Relaxed structures from a DFT study of interstitial H near the interface of amorphous Al2O3 on amorphous InGaZn4O7

They can include metastable forms and reference structures, such as a clean host or a free molecule. Learned potentials proposed many of the starting structures, and made any amorphous part.

A periodic cell (Al52Ga11HIn11O155Zn44, charge -1), relaxed in r2SCAN:
274
Lattice="11 0 0 0 11 0 0 0 25.5228" pbc="T T T"
O 2.188 0.322 0.003
Al 3.629 1.358 0.045
Zn 3.533 4.384 0.06
Zn 0.56 1.309 0.23
O 5.48 3.887 0.2
O 8.556 7.747 0.184
Zn 10.522 7.933 0.347
Al 10.759 4.531 0.414
Zn 2.239 6.981 0.391
Zn 5.109 8.643 0.382
Ga 6.659 0.495 0.546
In 7.611 5.796 0.614
O 6.981 9.711 0.592
O 3.225 8.859 0.781
Zn 8.633 2.581 1.173
O 2.988 5.612 1.449
O 6.044 7.18 1.44
O 3.904 1.904 1.708
O 10.399 1.622 1.817
O 6.835 1.417 2.116
O 7.677 4.082 2.137
O 0.901 7.626 2.053
In 7.751 8.448 2.126
O 10.908 4.498 2.205
In 5.669 3.213 2.292
Zn 4.48 6.522 2.373
Zn 1.381 5.741 2.623
O 8.802 6.658 2.617
Zn 2.371 8.928 2.607
Zn 10.666 10.966 2.779
O 9.532 9.407 2.955
O 1.643 10.7 3.04
Ga 3.029 0.97 3.054
Zn 0.322 2.781 3.184
O 4.838 4.891 3.358
Zn 10.475 7.695 3.467
O 3.795 7.92 3.612
In 8.943 4.845 3.667
O 6.947 9.587 3.658
Zn 6.315 0.626 3.818
O 2.145 2.433 3.847
O 4.393 10.988 3.804
O 5.429 2.51 4.423
Zn 5.25 8.98 4.437
O 1.953 5.482 4.486
Ga 8.648 10.031 4.605
O 10.19 3.381 4.735
In 3.419 3.848 4.698
O 10.284 0.19 4.796
Zn 5.725 5.774 4.849
O 0.92 8.387 4.81
O 9.95 6.319 5.101
Zn 2.612 7.322 5.071
Zn 1.042 10.346 5.151
O 7.659 0.457 5.344
O 7.551 5.034 5.293
O 6.353 7.405 5.581
Zn 4.32 0.581 5.673
In 0.374 4.837 5.774
O 8.915 8.671 5.827
Zn 9.435 1.603 5.902
Ga 8.129 6.881 5.931
O 4.645 4.681 6.122
O 2.459 0.264 6.154
In 6.447 3.26 6.185
O 5.045 9.786 6.205
In 10.77 7.967 6.569
O 1.842 3.591 6.667
O 3.272 7.737 6.831
Zn 6.646 10.809 6.899
Zn 1.528 1.659 7.001
O 5.415 1.474 7.057
O 8.206 2.487 7.138
Zn 5.362 8.172 7.245
O 0.588 6.19 7.446
O 0.803 9.507 7.445
Zn 2.857 9.627 7.37
O 10.72 1.5 7.59
O 8.724 6.893 7.755
Zn 4.691 5.135 7.999
O 6.259 4.051 8.226
Zn 2.358 6.813 8.226
O 6.762 9.626 8.421
Zn 9.714 2.884 8.533
Ga 1.992 3.841 8.526
O 5.6 6.779 8.545
Zn 4.246 1.188 8.575
Zn 0.07 10.847 8.614
Zn 6.995 2.346 8.775
Zn 7.313 5.64 8.848
O 2.576 2.123 8.887
Zn 10.253 5.743 8.94
O 3.864 10.303 8.916
O 3.123 5.135 9.139
In 8.354 8.519 9.154
O 8.807 4.484 9.341
O 0.408 4.017 9.411
O 9.533 10.152 9.674
O 5.699 1.397 9.936
O 2.379 7.729 9.864
O 8.565 2.052 10.057
Zn 5.707 10.237 10.068
O 1.179 10.976 10.239
O 10.437 7.158 10.255
O 7.535 7.09 10.432
Zn 5.53 7.29 10.403
In 2.856 9.616 10.679
Ga 8.574 0.383 10.806
In 2.152 1.704 10.973
Ga 8.429 3.688 11.095
Ga 1.083 7.272 11.053
Zn 3.472 5.119 11.224
O 6.608 3.917 11.342
O 4.776 8.856 11.252
O 7.199 10.353 11.33
Ga 5.419 2.485 11.384
Zn 0.412 4.407 11.369
Zn 10.797 9.997 11.391
O 3.715 3.195 11.508
Zn 8.986 6.958 11.741
O 3.487 0.319 11.814
O 9.609 4.945 11.836
O 4.944 6.149 11.947
O 1.704 5.777 12.038
O 1.199 8.825 12.033
O 9.793 0.441 12.166
O 0.735 2.672 12.154
O 9.405 8.665 12.64
Zn 6.479 5.315 12.769
O 8.453 2.642 12.866
Zn 4.741 7.853 12.985
Zn 7.742 9.586 13.016
O 5.643 1.625 13.118
Ga 10.188 1.996 13.127
Al 4.129 0.534 13.412
O 8.009 6.245 13.608
Zn 0.017 8.605 13.68
Zn 9.67 5.284 13.789
O 3.009 7.537 13.863
Zn 4.312 3.272 14.049
Al 1.995 6.078 14.007
Ga 7.117 2.426 14.106
Zn 1.579 2.682 14.141
O 6.348 8.326 14.104
O 2.73 4.438 14.204
O 0.206 6.685 14.191
O 3.204 1.666 14.287
O 6.189 4.078 14.321
O 4.236 9.984 14.332
O 0.205 1.232 14.403
O 10.526 3.717 14.368
O 7.225 10.637 14.6
O 1.246 9.624 14.829
Al 2.864 8.917 14.939
Al 7.583 7.322 14.976
Al 5.798 9.767 15.258
Al 0.367 10.991 15.556
O 7.805 1.888 15.75
O 1.793 6.011 15.945
O 9.062 7.823 15.852
Al 8.143 0.18 15.977
Al 5.893 4.781 16.049
O 4.345 5.71 15.992
Al 0.157 6.73 16.022
O 9.722 10.406 15.977
O 4.589 3.258 16.139
Al 10.756 3.769 16.092
Al 2.952 4.46 16.125
O 1.497 3.259 16.229
O 6.835 6.372 16.232
O 5.336 0.159 16.544
O 10.089 5.413 16.532
O 3.183 8.408 16.586
O 6.386 8.905 16.699
O 0.919 0.54 17.049
O 7.394 4.152 16.963
Al 9.723 8.958 17.022
Al 4.835 1.786 17.083
O 0.33 8.191 17.061
O 9.858 2.846 17.219
Al 3.525 6.51 17.406
Al 1.62 2.008 17.513
Al 7.963 2.533 17.519
Al 8.537 5.388 17.502
O 7.752 0.018 17.721
Al 6.441 7.474 17.81
Al 1.912 8.645 17.83
O 3.286 1.53 17.912
O 3.057 4.75 17.908
Al 6.093 10.259 17.986
O 6.161 2.325 18.179
O 5.033 6.573 18.421
O 7.826 6.631 18.556
O 2.419 7.196 18.626
O 9.466 9.403 18.727
O 2.205 10.03 18.831
O 1.099 2.969 18.89
O 9.202 4.601 19.033
O 8.778 1.92 19.088
Al 10.204 3.082 19.087
O 5.989 8.828 19.08
Al 3.321 0.342 19.232
O 5.081 0.136 19.319
Al 8.957 0.15 19.262
Al 2.499 4.208 19.471
Al 5.723 3.097 19.689
O 6.434 4.692 19.968
O 3.925 3.113 20.069
O 1.121 5.305 20.081
Al 8.197 5.59 20.133
Al 5.185 5.929 20.064
O 0.69 8.397 20.147
O 10.701 0.329 20.216
Al 9.941 8.488 20.19
Al 2 6.977 20.337
Al 1.156 10.152 20.409
O 3.562 5.582 20.617
Al 5.038 8.642 20.572
O 7.734 10.84 20.55
O 9.214 7.02 20.65
O 2.444 0.443 20.761
Al 6.086 0.362 20.872
O 10.547 3.042 20.914
O 3.3 8.346 20.971
O 5.887 2.091 21.128
O 5.84 7.146 21.182
Al 0.568 4.359 21.438
O 9.617 9.418 21.638
Al 10.73 1.456 21.66
O 5.295 9.982 21.662
Al 4.229 2.653 21.824
O 8.383 5.212 21.889
O 2.21 3.76 22.037
O 1.846 6.637 22.146
Al 8.391 10.529 22.228
O 1.008 10.069 22.331
Al 8.996 6.899 22.435
O 9.216 1.182 22.533
Al 3.288 5.352 22.503
Al 2.356 0.329 22.552
O 3.968 1.147 22.74
Al 2.961 8.084 22.749
O 4.707 4.103 22.79
O 1.064 1.624 22.926
O 6.811 0.351 22.976
O 10.832 4.766 23.011
O 7.649 7.878 22.986
Al 5.965 7.221 23.076
O 4.205 6.85 23.151
O 10.516 7.541 23.187
Al 10.586 9.337 23.273
Al 5.069 10.579 23.388
O 7.485 3.375 23.52
Al 8.93 4.568 23.458
O 3.269 9.851 23.498
Al 7.869 1.67 23.569
Al 0.823 6.352 23.663
Al 1.668 3.266 23.769
O 8.921 9.948 23.895
Al 5.978 4.213 24.029
H 8.924 6.091 23.977
O 2.294 5.099 24.099
O 5.777 8.869 24.084
O 6.457 5.881 24.247
O 1.949 7.858 24.252
Al 7.69 8.865 24.532
O 3.088 2.732 24.699
O 0.29 9.569 25.026
Al 2.121 9.579 25
O 5.061 0.421 25.095
O 0.534 3.153 25.181
O 8.04 1.408 25.28
O 9.088 4.295 25.39
O 0.274 6.128 25.415

A periodic cell (Al52Ga11HIn11O155Zn44, charge -1), relaxed in r2SCAN:
274
Lattice="11 0 0 0 11 0 0 0 25.5228" pbc="T T T"
Al 3.603 1.345 0.003
Zn 3.557 4.418 0.062
Zn 0.522 1.361 0.2
O 5.574 3.927 0.17
O 8.48 7.655 0.189
Zn 4.957 8.654 0.282
Al 10.683 4.577 0.357
Zn 2.283 7.068 0.446
Ga 6.617 0.386 0.542
H 4.844 7.051 0.531
Zn 10.472 7.83 0.504
In 7.463 5.667 0.626
O 6.87 9.577 0.647
O 3.126 9.061 0.777
Zn 8.611 2.24 1.432
O 2.939 5.582 1.427
O 3.944 1.843 1.665
O 10.438 1.559 1.83
O 6.858 1.321 2.105
O 7.838 3.931 2.084
O 10.907 4.425 2.132
O 1.023 7.641 2.051
Zn 4.566 6.533 2.197
In 7.843 8.311 2.202
In 5.723 3.173 2.28
O 6.56 6.626 2.265
Zn 1.36 5.705 2.584
O 9.274 6.711 2.611
Zn 2.463 8.949 2.638
Zn 10.77 10.925 2.813
O 9.58 9.43 2.948
Ga 3.092 0.97 3.065
O 1.71 10.708 3.067
Zn 0.377 2.772 3.178
O 4.772 4.813 3.238
Zn 10.644 7.773 3.507
In 9.051 4.882 3.589
O 3.883 7.877 3.568
O 7.019 9.566 3.657
O 2.201 2.437 3.832
O 4.439 10.979 3.815
Zn 6.363 0.593 3.857
O 5.556 2.483 4.375
Zn 5.34 8.917 4.424
O 1.932 5.481 4.469
Zn 5.861 5.785 4.548
Ga 8.703 10.014 4.61
O 10.247 3.372 4.707
In 3.44 3.897 4.655
O 10.341 0.183 4.815
O 0.991 8.387 4.837
Zn 2.687 7.287 5.027
O 7.604 5.014 5.167
O 9.974 6.282 5.239
Zn 1.075 10.343 5.225
O 7.725 0.442 5.356
O 6.396 7.348 5.556
Zn 4.369 0.55 5.683
In 0.398 4.814 5.803
O 8.957 8.657 5.841
Zn 9.474 1.613 5.885
Ga 8.17 6.846 5.928
O 4.733 4.731 6.008
In 6.501 3.304 6.122
O 2.511 0.268 6.188
O 5.111 9.758 6.186
In 10.808 7.931 6.579
O 1.891 3.595 6.676
O 3.301 7.729 6.807
Zn 6.694 10.799 6.894
O 5.464 1.48 7.042
Zn 1.57 1.668 7.017
O 8.248 2.52 7.109
Zn 5.392 8.123 7.187
O 0.829 9.507 7.428
Zn 2.896 9.609 7.37
O 0.641 6.177 7.49
O 10.756 1.507 7.592
O 8.721 6.874 7.772
Zn 4.72 5.162 7.885
O 6.281 4.066 8.175
Zn 2.408 6.814 8.225
O 6.798 9.653 8.434
Zn 4.27 1.194 8.546
Zn 9.727 2.883 8.521
Ga 2.027 3.856 8.533
O 5.612 6.783 8.535
Zn 0.085 10.842 8.6
Zn 6.997 2.347 8.718
Zn 7.324 5.636 8.838
O 2.612 2.136 8.902
Zn 10.276 5.74 8.942
O 3.885 10.311 8.91
O 3.191 5.133 9.115
In 8.366 8.51 9.136
O 8.829 4.482 9.339
O 0.446 4.015 9.427
O 9.552 10.142 9.671
O 5.711 1.413 9.917
O 2.403 7.73 9.865
O 8.566 2.05 10.036
Zn 5.721 10.245 10.054
O 1.191 10.98 10.231
O 10.454 7.155 10.262
O 7.541 7.094 10.432
Zn 5.537 7.301 10.386
In 2.869 9.627 10.666
Ga 8.581 0.381 10.783
In 2.157 1.715 10.967
Ga 1.102 7.275 11.048
Ga 8.438 3.685 11.076
Zn 3.494 5.13 11.184
O 4.786 8.865 11.245
O 6.62 3.921 11.331
O 7.199 10.377 11.334
Ga 5.43 2.49 11.365
Zn 0.424 4.415 11.374
Zn 10.809 9.996 11.376
O 3.73 3.209 11.545
Zn 8.995 6.959 11.728
O 3.49 0.33 11.805
O 9.616 4.941 11.835
O 4.95 6.158 11.937
O 1.722 5.782 12.041
O 1.208 8.828 12.032
O 9.799 0.438 12.15
O 0.738 2.674 12.16
O 9.406 8.659 12.647
Zn 6.484 5.319 12.748
O 8.456 2.644 12.863
Zn 4.738 7.859 12.966
Zn 7.747 9.593 13.002
O 5.641 1.633 13.109
Ga 10.185 1.99 13.109
Al 4.126 0.547 13.403
O 8.006 6.241 13.602
Zn 0.023 8.597 13.669
Zn 9.668 5.287 13.781
O 3.014 7.542 13.869
Zn 4.295 3.285 13.994
Al 2.006 6.082 14.006
Ga 7.109 2.432 14.092
Zn 1.567 2.689 14.137
O 6.344 8.335 14.087
O 2.71 4.436 14.219
O 0.22 6.681 14.214
O 3.194 1.673 14.28
O 6.175 4.082 14.308
O 4.228 9.995 14.32
O 0.189 1.251 14.409
O 10.522 3.735 14.384
O 7.212 10.649 14.587
O 1.239 9.634 14.824
Al 2.86 8.931 14.93
Al 7.569 7.321 14.956
Al 5.79 9.771 15.234
Al 0.359 0 15.545
O 7.792 1.9 15.746
O 9.039 7.822 15.84
O 9.705 10.421 15.948
Al 8.124 0.192 15.963
Al 5.881 4.783 16.029
O 4.332 5.699 15.991
O 1.819 6.025 15.979
Al 0.179 6.723 16.041
O 4.574 3.253 16.127
Al 10.748 3.776 16.102
Al 2.959 4.432 16.125
O 1.482 3.256 16.246
O 6.8 6.384 16.209
O 5.318 0.17 16.532
O 10.101 5.424 16.579
O 3.177 8.43 16.581
O 6.363 8.912 16.682
O 7.386 4.165 16.956
Al 9.717 8.968 16.968
O 0.892 0.534 17.053
Al 4.816 1.791 17.08
O 0.323 8.205 17.057
O 9.836 2.866 17.234
Al 3.478 6.497 17.384
Al 1.601 2 17.522
Al 7.942 2.54 17.509
Al 8.533 5.381 17.521
O 7.725 0.026 17.71
Al 6.398 7.465 17.774
Al 1.913 8.668 17.822
O 3.268 1.533 17.924
O 3.045 4.729 17.914
Al 6.064 10.259 17.962
O 6.146 2.345 18.178
O 4.998 6.563 18.41
O 7.761 6.607 18.55
O 2.392 7.202 18.614
O 9.459 9.431 18.667
O 2.2 10.044 18.842
O 1.072 2.942 18.915
O 8.759 1.91 19.087
Al 10.176 3.077 19.097
O 9.153 4.583 19.076
O 5.955 8.828 19.054
Al 8.923 0.147 19.235
O 5.077 0.15 19.308
Al 3.313 0.353 19.255
Al 2.488 4.195 19.474
Al 5.714 3.098 19.696
O 6.431 4.693 20.029
O 3.916 3.102 20.072
O 1.109 5.295 20.068
Al 8.162 5.62 20.14
Al 5.169 5.935 20.053
Al 9.973 8.513 20.076
O 0.701 8.417 20.155
O 10.652 0.254 20.257
Al 2 6.968 20.33
Al 1.161 10.148 20.433
O 9.302 6.999 20.463
Al 5.016 8.646 20.549
O 7.741 10.803 20.549
O 3.548 5.58 20.611
O 2.428 0.419 20.8
Al 6.094 0.356 20.859
O 10.502 3.024 20.935
O 3.288 8.336 20.96
O 5.876 2.079 21.126
O 5.844 7.16 21.156
Al 0.556 4.349 21.422
O 5.269 9.994 21.628
Al 10.719 1.424 21.676
O 9.493 9.185 21.663
Al 4.214 2.636 21.824
O 2.192 3.755 22.016
O 8.375 5.503 22.008
O 1.815 6.653 22.137
Al 9.02 7.256 22.199
Al 8.364 10.466 22.237
O 0.9 10.089 22.387
O 9.223 1.096 22.549
Al 3.269 5.34 22.492
Al 2.318 0.331 22.605
Al 2.958 8.072 22.746
O 3.94 1.155 22.765
O 4.704 4.084 22.779
O 1.049 1.649 22.912
O 6.804 0.334 22.953
O 10.784 4.795 22.962
O 7.62 7.883 23.008
O 4.198 6.826 23.117
Al 5.952 7.207 23.053
Al 8.96 4.546 23.337
O 10.426 7.474 23.274
O 7.547 3.343 23.408
Al 10.558 9.294 23.397
Al 5.045 10.565 23.358
O 3.234 9.841 23.453
Al 7.881 1.623 23.579
Al 0.831 6.359 23.688
Al 1.654 3.28 23.77
O 8.881 9.906 23.92
Al 6.022 4.192 23.964
O 5.743 8.886 24.028
O 2.267 5.09 24.06
O 6.515 5.855 24.163
O 1.947 7.863 24.246
Al 7.642 8.812 24.579
O 3.067 2.774 24.735
Al 2.041 9.601 24.983
O 5.038 0.393 25.065
O 0.407 3.175 25.096
O 9.067 4.698 25.121
O 0.229 9.5 25.101
O 2.112 0.384 25.334
O 7.99 1.376 25.295
O 0.331 6.141 25.436

A periodic cell (Al52Ga11HIn11O155Zn44, net moment 1 μB), relaxed in r2SCAN:
274
Lattice="11 0 0 0 11 0 0 0 25.5228" pbc="T T T"
O 2.172 0.293 0.02
Al 3.614 1.309 0.043
Zn 0.522 1.28 0.181
O 5.436 3.805 0.183
O 8.604 7.785 0.183
Zn 3.445 4.174 0.308
Al 10.637 4.554 0.323
Zn 5.176 8.78 0.444
Ga 6.66 0.531 0.5
Zn 10.609 7.885 0.475
O 7.031 9.759 0.575
In 7.595 5.865 0.681
O 3.281 8.823 0.719
O 3.107 5.811 1.266
Zn 8.634 2.309 1.421
O 6.04 7.255 1.428
H 2.237 3.622 1.532
O 3.952 1.851 1.696
O 10.434 1.559 1.828
O 6.892 1.366 2.114
O 7.769 3.983 2.052
O 10.837 4.487 2.113
O 0.779 7.689 2.134
In 7.788 8.48 2.133
In 5.737 3.202 2.289
Zn 1.37 5.833 2.277
Zn 4.506 6.583 2.402
Zn 2.362 8.844 2.509
O 8.638 6.588 2.559
Zn 10.731 10.909 2.804
O 9.543 9.387 2.993
O 1.693 10.644 3.026
Ga 3.053 0.935 3.057
Zn 0.364 2.828 3.131
O 4.846 4.893 3.289
In 8.953 4.824 3.63
Zn 10.498 7.714 3.599
O 3.79 7.95 3.608
O 6.959 9.609 3.654
O 4.421 0.001 3.832
O 2.167 2.409 3.821
Zn 6.331 0.64 3.859
O 1.932 5.495 4.302
O 5.535 2.53 4.361
Zn 5.269 8.978 4.431
In 3.393 3.892 4.636
Ga 8.661 10.041 4.622
O 10.223 3.388 4.687
O 10.311 0.187 4.8
Zn 5.747 5.75 4.812
O 0.923 8.392 4.914
O 9.932 6.335 5.027
Zn 2.595 7.305 5.04
Zn 1.071 10.335 5.134
O 7.565 5.016 5.263
O 7.688 0.464 5.364
O 6.36 7.388 5.547
Zn 4.301 0.522 5.712
In 0.407 4.879 5.681
O 8.92 8.669 5.828
Zn 9.459 1.606 5.906
Ga 8.135 6.875 5.904
O 4.64 4.672 6.068
O 2.442 0.235 6.176
In 6.464 3.25 6.165
O 5.093 9.768 6.203
O 1.842 3.609 6.615
In 10.749 7.987 6.651
O 3.271 7.728 6.806
Zn 6.665 10.812 6.915
O 5.409 1.474 7.026
Zn 1.532 1.673 6.977
O 8.22 2.492 7.136
Zn 5.349 8.15 7.22
O 0.59 6.171 7.404
Zn 2.815 9.597 7.411
O 10.73 1.507 7.585
O 0.801 9.473 7.569
O 8.749 6.896 7.73
Zn 4.684 5.132 7.952
O 6.253 4.053 8.191
Zn 2.354 6.814 8.211
O 6.777 9.641 8.439
Zn 9.717 2.889 8.53
Ga 1.979 3.852 8.484
O 5.6 6.771 8.523
Zn 4.245 1.198 8.559
Zn 0.06 10.879 8.64
Zn 7.006 2.364 8.772
Zn 7.303 5.638 8.836
O 2.572 2.138 8.862
Zn 10.251 5.731 8.915
O 3.859 10.312 8.91
O 3.121 5.133 9.104
In 8.362 8.519 9.151
O 8.794 4.487 9.334
O 0.405 4.022 9.392
O 9.525 10.16 9.695
O 5.697 1.411 9.916
O 2.391 7.722 9.858
O 8.57 2.055 10.063
Zn 5.703 10.244 10.067
O 10.435 7.156 10.224
O 1.175 10.997 10.26
O 7.527 7.089 10.414
Zn 5.52 7.296 10.38
In 2.848 9.625 10.673
Ga 8.558 0.387 10.818
In 2.158 1.724 10.96
Ga 1.077 7.274 11.031
Ga 8.425 3.695 11.09
Zn 3.463 5.13 11.187
O 4.767 8.856 11.241
O 6.604 3.917 11.334
Ga 5.412 2.486 11.371
Zn 0.408 4.412 11.352
Zn 10.794 10.011 11.397
O 7.172 10.381 11.355
O 3.712 3.208 11.508
Zn 8.982 6.953 11.717
O 3.494 0.332 11.798
O 9.607 4.955 11.827
O 4.933 6.151 11.925
O 1.696 5.781 12.031
O 1.186 8.821 12.023
O 0.724 2.678 12.145
O 9.77 0.431 12.19
O 9.387 8.646 12.639
Zn 6.462 5.317 12.752
O 8.453 2.661 12.871
Zn 4.724 7.851 12.965
Zn 7.731 9.579 13.016
O 5.634 1.637 13.114
Ga 10.182 1.998 13.116
Al 4.12 0.54 13.404
O 7.989 6.232 13.606
Zn 0.005 8.588 13.668
Zn 9.657 5.289 13.778
O 3 7.534 13.864
Zn 4.3 3.275 14.022
Al 1.992 6.076 13.998
Ga 7.106 2.438 14.095
Zn 1.569 2.699 14.126
O 6.317 8.311 14.109
O 2.72 4.439 14.215
O 0.21 6.677 14.216
O 3.19 1.672 14.278
O 6.172 4.085 14.318
O 4.213 9.989 14.323
O 0.199 1.261 14.408
O 10.525 3.741 14.376
O 7.193 10.62 14.605
O 1.225 9.625 14.817
Al 2.846 8.922 14.928
Al 7.556 7.309 14.964
Al 5.765 9.752 15.252
Al 0.359 0.002 15.536
O 7.78 1.889 15.748
O 9.019 7.837 15.837
O 9.705 10.431 15.948
Al 8.114 0.181 15.962
Al 5.881 4.771 16.042
O 4.343 5.703 16.015
O 1.81 6.007 15.977
Al 0.176 6.71 16.041
O 4.573 3.252 16.136
Al 10.743 3.778 16.096
Al 2.952 4.441 16.129
O 1.48 3.26 16.245
O 6.835 6.362 16.248
O 5.304 0.158 16.549
O 10.079 5.424 16.573
O 3.169 8.417 16.579
O 6.311 8.887 16.711
O 0.906 0.522 17.046
O 7.372 4.145 16.969
Al 9.719 8.971 16.957
Al 4.817 1.785 17.082
O 0.317 8.191 17.055
O 9.838 2.858 17.225
Al 3.494 6.491 17.407
Al 1.601 1.994 17.507
Al 7.945 2.531 17.509
Al 8.499 5.394 17.506
O 7.715 0.004 17.71
Al 6.396 7.458 17.811
Al 1.906 8.652 17.816
O 3.27 1.543 17.933
O 3.05 4.723 17.927
Al 6.055 10.24 17.976
O 6.141 2.33 18.192
O 4.996 6.563 18.461
O 7.758 6.608 18.585
O 2.398 7.195 18.619
O 9.463 9.425 18.662
O 2.2 10.032 18.831
O 1.071 2.928 18.91
O 8.769 1.896 19.079
Al 10.174 3.078 19.08
O 9.139 4.572 19.063
O 5.979 8.818 19.103
Al 8.916 0.134 19.223
Al 3.308 0.343 19.239
O 5.066 0.127 19.323
Al 2.462 4.161 19.464
Al 5.711 3.101 19.699
O 3.911 3.114 20.112
O 6.423 4.693 20.052
O 1.106 5.288 20.057
Al 8.169 5.609 20.142
Al 5.158 5.928 20.104
O 0.705 8.4 20.13
Al 9.977 8.486 20.054
O 10.66 0.25 20.268
Al 1.987 6.946 20.323
Al 1.163 10.134 20.41
O 9.344 6.962 20.473
O 7.736 10.811 20.545
Al 5.013 8.643 20.58
O 3.535 5.592 20.664
O 2.433 0.415 20.783
Al 6.085 0.343 20.855
O 10.502 3.048 20.924
O 3.276 8.339 20.967
O 5.891 2.072 21.129
O 5.769 7.15 21.261
Al 0.514 4.393 21.429
Al 10.717 1.45 21.648
O 9.484 9.175 21.629
O 5.276 9.987 21.662
Al 4.267 2.629 21.845
O 8.32 5.54 22.018
O 2.117 3.776 22.06
O 1.786 6.638 22.149
Al 9.011 7.285 22.193
Al 8.399 10.501 22.211
O 0.974 9.996 22.343
O 9.207 1.155 22.505
Al 3.217 5.315 22.503
Al 2.341 0.304 22.571
Al 2.848 8.14 22.703
O 3.949 1.151 22.769
O 4.669 4.099 22.811
O 1.044 1.582 22.919
O 6.821 0.33 22.983
O 10.729 4.818 22.972
O 7.624 7.898 23.044
Al 5.944 7.239 23.137
Al 8.896 4.573 23.337
O 4.116 6.885 23.295
O 10.409 7.495 23.283
O 7.478 3.384 23.398
Al 10.609 9.302 23.383
Al 5.066 10.556 23.388
Al 7.871 1.675 23.539
O 3.242 9.854 23.491
Al 0.771 6.358 23.724
Al 1.608 3.241 23.767
O 8.959 9.963 23.872
Al 5.965 4.21 24.044
O 2.267 5.098 24.11
O 5.761 8.886 24.1
O 1.873 7.886 24.22
O 6.444 5.88 24.264
Al 7.73 8.89 24.561
O 2.999 2.691 24.73
Al 2.105 9.542 25.043
O 5.054 0.399 25.087
O 0.352 3.124 25.079
O 9.017 4.705 25.116
O 0.281 9.579 25.085
Zn 3.154 6.808 25.175
O 8.033 1.49 25.262
O 0.298 6.109 25.455
